Relaxed structures from a DFT study of interstitial H near the interface of SiO2 on Si(111)

They can include metastable forms and reference structures, such as a clean host or a free molecule. Learned potentials proposed many of the starting structures, and made any amorphous part.

A periodic cell (H13O170Si364, charge +1), relaxed in HSE06:
547
Lattice="11.5491 13.3358 0 -11.5491 13.3358 0 -0.2515 0.7446 30.4363" pbc="T T T"
Si -2.001 3.62 0.556
Si 5.245 10.552 0.616
Si 7.628 13.555 0.641
Si -1.99 16.922 0.555
Si -0.094 0.286 0.697
Si 0.023 6.899 0.734
Si 3.749 6.897 0.72
H 6.653 9.694 0.736
Si -5.94 10.337 0.693
Si -1.977 10.263 0.676
Si 1.795 10.281 0.734
Si -3.944 13.541 0.652
Si -0.108 13.612 0.694
Si 1.95 16.803 0.75
Si 0.043 20.236 0.732
Si 3.766 20.266 0.735
Si -1.858 23.619 0.681
Si 1.889 23.617 0.735
Si 1.959 3.449 0.753
Si -7.765 13.728 0.792
Si 3.749 13.772 0.803
Si -5.874 16.92 0.832
Si 5.679 16.937 0.834
Si -3.928 6.856 0.852
Si -3.897 20.074 0.866
Si -0.087 2.508 1.449
Si -3.962 9.169 1.356
Si -3.896 15.795 1.407
Si 7.655 15.807 1.409
Si 1.888 5.714 1.496
Si -1.938 5.801 1.486
Si -7.774 9.147 1.532
Si -0.09 9.13 1.508
Si 3.67 9.111 1.529
Si -9.69 12.522 1.451
Si -5.873 12.524 1.514
Si -2.009 12.475 1.476
Si 1.846 12.524 1.454
Si 9.552 12.486 1.485
Si 5.671 12.623 1.54
Si -0.076 15.829 1.452
Si -1.887 19.09 1.504
Si 1.907 19.062 1.492
Si -3.657 22.328 1.493
Si 0.004 22.464 1.515
Si -5.895 19.135 1.594
Si 5.67 19.154 1.589
Si -7.728 15.834 1.768
Si 3.814 15.872 1.775
Si -0.073 2.494 3.825
Si -1.962 5.799 3.841
Si -3.931 9.159 3.757
Si 7.632 9.15 3.845
Si -9.694 12.499 3.822
Si -2.004 12.48 3.831
Si 1.841 12.5 3.825
Si 9.56 12.484 3.84
Si -3.9 15.801 3.794
Si -0.076 15.825 3.828
Si 7.651 15.806 3.796
Si 1.872 5.772 3.858
Si -7.766 9.15 3.874
Si -0.077 9.14 3.854
Si 3.772 9.155 3.877
Si -5.856 12.496 3.865
Si 5.686 12.496 3.888
Si -5.863 19.144 3.924
Si -1.954 19.122 3.858
Si 1.876 19.11 3.856
Si 5.687 19.157 3.918
Si -0.056 22.478 3.861
Si -7.755 15.819 4.055
Si 3.79 15.826 4.061
Si -3.905 4.697 4.604
Si -2.016 8.037 4.601
Si 1.848 8.012 4.619
Si 5.703 8.043 4.642
Si -5.829 8.057 4.64
Si -7.781 11.381 4.641
Si -3.926 11.362 4.608
Si -0.076 11.373 4.616
Si 3.753 11.385 4.644
Si 7.633 11.38 4.618
Si -1.99 14.701 4.62
Si 9.562 14.708 4.621
Si -3.903 18.024 4.609
Si 1.865 21.347 4.627
Si -1.98 21.357 4.625
Si -0.061 24.711 4.619
Si -0.059 4.694 4.655
Si 3.776 4.715 4.736
Si -9.721 14.698 4.669
Si -5.801 14.699 4.681
Si 1.827 14.699 4.672
Si 5.747 14.708 4.685
Si -0.046 18.023 4.662
Si 3.783 18.06 4.738
Si -3.907 4.705 6.964
Si -0.062 4.701 7.001
Si -2.006 8.037 6.971
Si 1.855 8.026 6.972
Si -5.833 8.052 6.994
Si 5.711 8.051 6.998
Si -7.777 11.377 6.999
Si -3.918 11.361 6.969
Si -0.078 11.372 6.972
Si 3.768 11.375 7.003
Si 7.632 11.363 6.98
Si -9.714 14.695 7.023
Si -5.819 14.695 7.023
Si -1.995 14.702 6.98
Si 1.833 14.694 7.026
Si 5.729 14.698 7.027
Si 9.556 14.703 6.981
Si -3.908 18.038 6.967
Si -0.059 18.033 7.008
Si -1.995 21.369 6.992
Si 1.86 21.361 6.978
Si -0.073 24.708 6.976
Si 3.782 4.711 7.06
Si 3.782 18.05 7.062
Si -0.089 0.246 7.794
Si -1.994 3.593 7.757
Si 1.85 3.587 7.795
Si -3.92 6.925 7.776
Si -0.072 6.931 7.761
Si 3.782 6.941 7.784
Si 1.837 10.248 7.755
Si -5.843 10.271 7.777
Si -1.995 10.258 7.768
Si 5.704 10.271 7.777
Si -7.767 13.598 7.79
Si -3.904 13.574 7.778
Si -0.091 13.58 7.794
Si 3.781 13.599 7.792
Si 7.646 13.578 7.781
Si -5.821 16.928 7.769
Si -1.993 16.926 7.759
Si 1.855 16.922 7.799
Si 5.729 16.932 7.77
Si -3.921 20.259 7.775
Si -0.061 20.262 7.772
Si 3.789 20.279 7.786
Si -1.99 23.595 7.772
Si 1.843 23.584 7.756
Si -1.995 3.598 10.104
Si 1.853 3.592 10.139
Si -3.923 6.93 10.14
Si -0.06 6.933 10.119
Si 3.783 6.931 10.128
Si 1.83 10.241 10.107
Si -5.843 10.269 10.132
Si -1.993 10.264 10.133
Si 5.705 10.268 10.134
Si -3.916 13.575 10.126
Si -0.097 13.579 10.149
Si 7.633 13.576 10.129
Si 11.453 13.58 10.15
Si -5.816 16.929 10.111
Si -1.996 16.934 10.106
Si 1.854 16.926 10.142
Si 5.734 16.93 10.112
Si -3.925 20.266 10.14
Si -0.057 20.267 10.128
Si 3.785 20.268 10.129
Si -1.992 23.6 10.137
Si 1.832 23.577 10.109
Si -7.77 13.6 10.154
Si 3.778 13.598 10.156
Si -0.086 2.481 10.889
Si -1.982 5.825 10.885
Si 1.864 5.816 10.914
Si -0.086 9.14 10.946
Si -7.779 9.156 10.881
Si -3.914 9.161 10.917
Si 3.768 9.156 10.88
Si -9.708 12.458 10.885
Si -5.84 12.484 10.935
Si 1.84 12.457 10.885
Si 5.709 12.483 10.937
Si -7.746 15.849 10.891
Si -3.9 15.798 10.888
Si -0.086 15.816 10.889
Si 3.805 15.848 10.892
Si 7.65 15.8 10.889
Si -5.854 19.14 10.913
Si 5.697 19.14 10.914
Si -1.983 19.161 10.886
Si 1.869 19.15 10.917
Si -3.913 22.497 10.918
Si -0.084 22.476 10.948
Si -2.019 12.474 10.964
Si 9.531 12.475 10.965
Si -0.082 2.484 13.228
Si -1.967 5.829 13.23
Si 3.759 9.153 13.217
Si -9.719 12.443 13.228
Si 1.828 12.442 13.228
Si -3.888 15.796 13.234
Si -0.083 15.82 13.228
Si 7.662 15.795 13.235
Si -7.732 15.877 13.235
Si 3.818 15.876 13.237
Si -1.97 19.168 13.231
Si 3.76 22.489 13.219
Si 1.875 5.816 13.274
Si -0.102 9.131 13.322
Si -3.912 9.166 13.276
Si -5.847 12.487 13.298
Si -2.047 12.484 13.335
Si 5.703 12.485 13.301
Si 9.502 12.485 13.336
Si -5.863 19.13 13.27
Si 5.687 19.129 13.271
Si 1.877 19.15 13.275
Si -3.912 22.502 13.278
Si -0.101 22.467 13.324
Si -9.662 14.706 13.835
Si 1.887 14.705 13.834
Si -3.885 4.694 13.931
Si -5.855 8.043 13.943
Si 5.694 8.043 13.942
Si -3.886 18.03 13.93
Si -0.054 4.701 14.02
Si -7.782 11.358 14.023
Si 3.765 11.357 14.023
Si -5.833 14.738 14.021
Si 5.718 14.738 14.022
Si -0.056 18.038 14.015
Si 1.866 21.37 14.049
Si -2.038 8.01 14.126
Si 1.865 8.035 14.05
Si -0.12 11.37 14.066
Si -1.976 14.721 14.111
Si 9.574 14.721 14.113
Si -2.038 21.348 14.131
Si -0.118 24.707 14.064
Si -3.963 11.355 14.181
Si 7.588 11.354 14.183
Si -7.781 18.064 14.18
Si 3.77 18.062 14.182
Si -9.622 14.683 16.116
Si 1.926 14.682 16.116
Si -3.862 17.995 16.242
Si 7.687 17.993 16.243
Si -5.862 8.041 16.257
Si 5.687 8.043 16.256
Si -0.023 4.712 16.365
Si 1.873 8.039 16.403
Si -7.817 11.345 16.367
Si 3.73 11.343 16.367
Si -0.182 11.362 16.422
Si 5.713 14.748 16.364
Si -5.838 14.75 16.363
Si -0.027 18.051 16.359
Si 1.874 21.373 16.401
Si -0.178 24.702 16.419
Si -2.079 7.944 16.518
Si -1.948 14.745 16.5
Si 9.604 14.744 16.503
Si -2.077 21.285 16.526
Si -4.013 11.336 16.597
Si 7.541 11.334 16.601
Si -7.783 18.073 16.623
Si 3.766 18.071 16.624
Si -7.753 13.585 17.023
Si 3.796 13.584 17.02
Si 1.814 3.452 17.145
Si -4.105 6.789 17.148
Si 1.758 10.276 17.097
Si -11.479 13.626 17.057
Si 0.066 13.625 17.052
Si 1.807 16.791 17.137
Si -5.755 16.982 17.149
Si -4.104 20.127 17.148
Si 1.761 23.611 17.088
Si -1.936 3.68 17.23
Si -0.044 6.927 17.164
Si -3.942 13.647 17.164
Si 7.61 13.644 17.165
Si -1.936 17.016 17.227
Si 5.795 16.98 17.151
Si -0.044 20.263 17.165
Si 3.849 7.056 17.299
Si -5.997 10.155 17.267
Si -2.074 10.165 17.288
Si 5.553 10.157 17.266
Si 3.849 20.39 17.3
Si -2.063 23.507 17.298
H -7.809 13.623 18.501
H 3.743 13.617 18.499
O -10.998 13.797 18.634
O 0.545 13.799 18.629
O 1.527 2.996 18.721
O -4.643 6.469 18.698
O 1.64 10.31 18.728
O 1.499 16.345 18.712
O -4.646 19.807 18.696
O 1.641 23.643 18.718
O -4.121 13.873 18.787
O 7.432 13.863 18.789
O -5.419 17.22 18.755
O 6.134 17.218 18.756
O -1.821 3.913 18.866
O 4.134 7.45 18.9
O -6.306 9.849 18.879
O -2.037 9.95 18.932
O 5.244 9.852 18.878
O -1.823 17.249 18.864
O 4.134 20.783 18.901
O -1.999 23.311 18.945
Si 0.17 6.82 19.493
Si -10.347 14.971 19.54
Si 1.192 14.979 19.529
Si 0.169 20.157 19.495
Si -4.993 18.515 19.64
Si 6.559 18.513 19.642
Si -7.013 8.729 19.846
Si 4.54 8.731 19.845
H 1.213 5.838 19.865
H 1.215 19.18 19.87
O -1.288 6.271 20.037
O -1.288 19.604 20.038
O 0.61 8.28 20.101
Si 1.616 9.559 20.149
O -3.591 11.684 20.08
O 7.977 11.685 20.1
O 0.603 21.621 20.1
Si 1.612 22.898 20.141
Si -2.028 4.825 20.201
Si -3.526 13.29 20.153
Si 8.03 13.291 20.157
O 2.553 14.465 20.23
Si -2.03 18.159 20.199
O -2.012 13.79 20.343
O 9.542 13.799 20.346
O -9.004 14.439 20.262
O -3.619 4.915 20.45
Si -2.67 10.387 20.351
O -3.622 18.252 20.446
Si -2.644 23.728 20.365
O 3.146 9.198 20.515
O 3.139 22.532 20.51
O 0.134 1.905 20.714
O 0.132 15.233 20.713
O -6.237 18.716 20.67
O 5.314 18.711 20.671
O -3.577 9.251 21.041
O -3.556 22.576 21.025
O -6.024 8.495 21.129
O 5.537 8.495 21.123
O 1.112 10.632 21.236
O 1.114 23.982 21.217
O -1.506 10.727 21.389
O -4.352 13.816 21.4
O 7.198 13.825 21.398
Si -0.907 14.223 21.428
Si 10.646 14.232 21.432
O -1.497 24.058 21.43
O -1.423 4.156 21.52
O 4.763 14.732 21.544
O -1.43 17.487 21.518
O -6.785 14.729 21.551
Si -8.381 14.805 21.697
Si 3.166 14.823 21.67
O -0.155 12.891 21.931
O -0.151 26.236 21.937
Si -4.843 9.158 22.043
Si 6.728 9.152 22.028
Si -0.138 11.281 22.003
Si -0.118 24.626 22.015
O -8.831 16.3 22.136
O 2.72 16.318 22.114
Si -6.355 18.846 22.278
Si 5.192 18.844 22.279
Si -5.52 14.215 22.395
Si 6.026 14.216 22.389
O 1.402 6.827 22.588
O -5.251 10.615 22.616
O 6.333 10.616 22.596
O -1.523 15.108 22.643
O 10.031 15.116 22.648
O 1.4 20.176 22.587
O -4.908 6.082 22.678
O -4.904 19.419 22.673
O 3.951 6.443 22.768
O -8.906 13.782 22.845
O 2.617 13.794 22.801
O 3.948 19.777 22.762
Si -1.116 3.346 22.865
Si -1.119 16.674 22.86
H 0.608 7.216 22.956
H 0.616 20.582 22.957
O -6.426 17.44 23.071
O 5.119 17.438 23.075
O 0.424 3.45 23.239
O 0.423 16.778 23.227
O -5.965 12.975 23.295
O 5.585 12.966 23.28
O -4.434 8.395 23.433
O -4.954 15.339 23.392
O 6.585 15.333 23.395
O -4.413 21.73 23.421
Si 1.986 3.394 23.52
O -0.065 10.816 23.535
Si 1.986 16.736 23.502
O 0.011 24.171 23.545
Si 2.559 6.344 23.612
Si 2.557 19.686 23.607
Si -5.515 11.563 23.889
Si 6.036 11.552 23.868
Si -4.516 6.888 24.003
Si -4.502 20.225 23.994
O -1.86 4.006 24.122
O 2.451 4.811 24.073
Si -5.559 16.613 24.147
Si 5.987 16.61 24.149
O -1.859 17.33 24.123
O 2.44 18.152 24.064
Si -9.284 14.045 24.404
Si 2.25 14.05 24.363
O -3.123 6.32 24.631
O 2.343 15.635 24.629
O -3.112 19.652 24.625
O -10.798 13.593 24.677
O 0.736 13.61 24.651
O -9.216 15.634 24.655
O 2.266 10.874 24.836
O 4.798 11.025 24.754
O -6.739 11.056 24.807
O -4.329 17.397 24.81
O 7.221 17.39 24.807
Si 0.688 10.572 24.926
O -4.224 11.746 24.866
O 7.295 11.73 24.885
H -1.701 13.101 24.896
H 9.847 13.118 24.891
O 2.37 7.149 25.017
O -5.725 19.981 25.049
O 2.375 20.488 25.013
Si 0.709 23.92 24.964
O 2.287 24.224 24.971
Si -2.906 4.755 25.061
Si -2.901 18.087 25.06
O 5.809 19.967 25.055
O 0.571 9.017 25.294
O 3.294 13.236 25.286
O 0.579 22.358 25.302
O -8.245 13.255 25.354
O -6.529 16.204 25.371
O 5.02 16.199 25.376
Si 3.505 11.649 25.488
Si -8.009 11.672 25.589
Si -0.436 13.064 25.625
Si -0.444 26.402 25.632
O 0.021 11.549 26.025
O -0.022 24.88 26.039
Si 1.461 7.937 26.091
Si 1.472 21.274 26.093
Si -4.019 11.978 26.456
Si 7.491 11.974 26.472
O -2.458 4.641 26.613
O -2.455 17.976 26.613
Si -5.807 19.633 26.628
Si 5.738 19.619 26.637
O -4.049 13.544 26.845
O 7.489 13.541 26.846
O -2.615 11.308 26.912
O 8.883 11.289 26.934
Si -6.458 16.611 26.93
Si 5.091 16.608 26.934
O 0.341 7.134 26.967
O -0.561 13.957 26.953
O 10.972 13.962 26.958
O -5.769 18.076 27.033
O 5.8 18.06 27.038
O 0.345 20.47 26.963
O 3.677 11.421 27.084
O -4.508 7.041 27.169
O 2.455 8.598 27.191
O -7.788 11.461 27.182
O -4.506 20.388 27.173
O 2.465 21.924 27.197
O 4.383 6.861 27.253
O -5.187 11.255 27.274
O 6.3 11.285 27.303
O 4.368 20.149 27.271
O -7.908 16.665 27.613
O 3.641 16.676 27.614
O -5.614 15.499 27.727
O 5.919 15.485 27.736
O -0.612 3.148 27.806
O -0.92 9.378 27.797
O -3.045 15.733 27.811
O 8.492 15.737 27.81
O -0.603 16.483 27.797
O -0.934 22.708 27.79
Si -2.125 3.703 27.889
O -9.974 15.115 27.936
O 1.581 15.12 27.934
Si -2.117 17.035 27.886
Si -0.022 1.659 28.047
Si 3.739 8.099 28.031
O -6.671 9.239 28.038
Si -6.538 10.843 28.007
Si 4.91 10.882 27.964
Si -4.246 14.694 27.96
Si 7.297 14.695 27.958
Si -0.016 14.993 28.042
Si 3.759 21.423 28.026
O -2.078 7.055 28.102
Si -0.642 7.793 28.078
O 4.825 9.286 28.127
Si -2.239 10.278 28.095
O -2.073 20.384 28.097
Si -0.639 21.126 28.072
Si -2.248 23.603 28.106
Si -3.573 7.634 28.303
O -3.475 9.242 28.265
Si -3.566 20.957 28.312
O -3.481 22.568 28.316
Si -8.852 15.975 28.709
Si 2.693 15.99 28.709
O -2.324 4.418 29.335
O -2.31 17.749 29.336
O 7.309 14.072 29.45
O -0.448 1.081 29.495
O 0.01 7.626 29.541
O 3.362 7.641 29.523
O -2.069 11.1 29.472
O -6.482 11.357 29.529
O 4.847 11.516 29.457
O -4.244 14.082 29.453
O -0.442 14.419 29.491
O 0.006 20.966 29.538
O 3.385 21.019 29.533
O -2.055 24.433 29.478
O 1.995 3.814 29.599
O -8.032 14.917 29.633
O 3.51 14.934 29.641
O 1.988 17.163 29.597
O -4.26 7.225 29.689
H 1.589 10.977 29.681
O -4.247 20.524 29.696
H 1.627 24.311 29.681
H -6.285 17.696 29.79
H 5.265 17.691 29.791
